Relaxed structures: R-3m Y2C(0001) on Fm-3m Co(111)

4 cells of Y2C(0001) on 9 of Co(111), with [11-20] along [10-1]; the film is strained by +2.9% and +2.9% in the plane and −1.8% along its normal. The learned potential PET-MAD placed the film on the substrate, for up to three pairs of terminations. DFT then relaxed up to 6 Å on each side of the interface, with the rest of the substrate held and the rest of the film rigid, and the same atoms of each slab alone.

The interface (8 C, 54 Co and 16 Y atoms), relaxed in r2SCAN+rVV10:
78
Lattice="7.4294 0 0 -3.7147 6.4341 0 0 0 34.56" pbc="T T F"
Co 1.238 0.715 6.674
Co 3.715 0.715 6.674
Co 6.191 0.715 6.674
Co 0 2.86 6.674
Co 2.477 2.86 6.674
Co 4.953 2.86 6.674
Co -1.238 5.004 6.674
Co 1.238 5.004 6.674
Co 3.715 5.004 6.674
Co 0 1.43 8.696
Co 2.477 1.43 8.696
Co 4.953 1.43 8.696
Co -1.238 3.575 8.696
Co 1.238 3.575 8.696
Co 3.715 3.575 8.696
Co -2.477 5.719 8.696
Co 0 5.719 8.696
Co 2.476 5.719 8.696
Co 0 0 10.718
Co 2.477 0 10.718
Co 4.953 0 10.718
Co -1.238 2.145 10.718
Co 1.238 2.145 10.718
Co 3.715 2.145 10.718
Co -2.477 4.289 10.718
Co 0 4.289 10.718
Co 2.476 4.289 10.718
Co 1.239 0.716 12.74
Co 3.717 0.722 12.725
Co 6.194 0.716 12.741
Co 0.002 2.855 12.734
Co 2.482 2.858 12.727
Co 4.95 2.858 12.727
Co -1.242 5.002 12.722
Co 1.246 5.002 12.723
Co 3.716 5.001 12.733
Co -1.245 3.568 14.725
Co 1.248 3.568 14.726
Co -2.482 5.72 14.745
Co 0.001 5.724 14.688
Co 2.486 5.72 14.748
Co 0.002 1.428 14.773
Co 2.478 1.437 14.754
Co 4.955 1.436 14.755
Co 3.716 3.573 14.767
Co -0.001 4.305 16.644
Co -1.215 6.416 16.699
Co 1.21 6.415 16.703
Co 3.713 2.13 16.792
Co -1.246 2.171 16.792
Co 1.244 2.17 16.793
Co -2.448 4.303 16.756
Co 2.447 4.302 16.76
Co 3.715 6.42 16.816
Y 1.858 0.658 19.286
Y 5.614 0.657 19.287
Y 0.021 3.863 19.287
Y 3.734 3.873 19.284
C 0.02 1.733 20.708
C 3.735 1.726 20.698
C -1.832 4.947 20.701
C 1.872 4.946 20.699
Y 1.88 2.802 21.93
Y 5.589 2.804 21.929
Y 0.018 6.019 21.928
Y 3.737 6.014 21.93
Y 0.022 1.729 25.345
Y 3.737 1.729 25.345
Y -1.835 4.946 25.345
Y 1.879 4.946 25.345
C 1.874 2.801 26.719
C 5.588 2.801 26.719
C 0.016 6.018 26.719
C 3.731 6.018 26.719
Y 1.875 0.656 27.961
Y 5.59 0.656 27.961
Y 0.018 3.873 27.961
Y 3.733 3.873 27.961

The strained slab of R-3m Y2C(0001) alone (8 C and 16 Y atoms), relaxed in r2SCAN+rVV10:
24
Lattice="7.4294 0 0 -3.7147 6.4341 0 0 0 21.6" pbc="T T F"
Y 1.871 0.663 6.59
Y 5.585 0.663 6.589
Y 0.013 3.88 6.589
Y 3.728 3.88 6.59
C 0.017 1.733 7.734
C 3.732 1.733 7.734
C -1.84 4.95 7.734
C 1.875 4.95 7.734
Y 1.875 2.806 9.203
Y 5.59 2.806 9.202
Y 0.018 6.023 9.202
Y 3.732 6.023 9.203
Y 0.03 1.728 12.475
Y 3.745 1.728 12.475
Y -1.827 4.945 12.475
Y 1.887 4.945 12.475
C 1.881 2.8 13.849
C 5.596 2.8 13.849
C 0.024 6.017 13.849
C 3.739 6.017 13.849
Y 1.883 0.654 15.092
Y 5.598 0.654 15.092
Y 0.026 3.871 15.092
Y 3.74 3.871 15.092
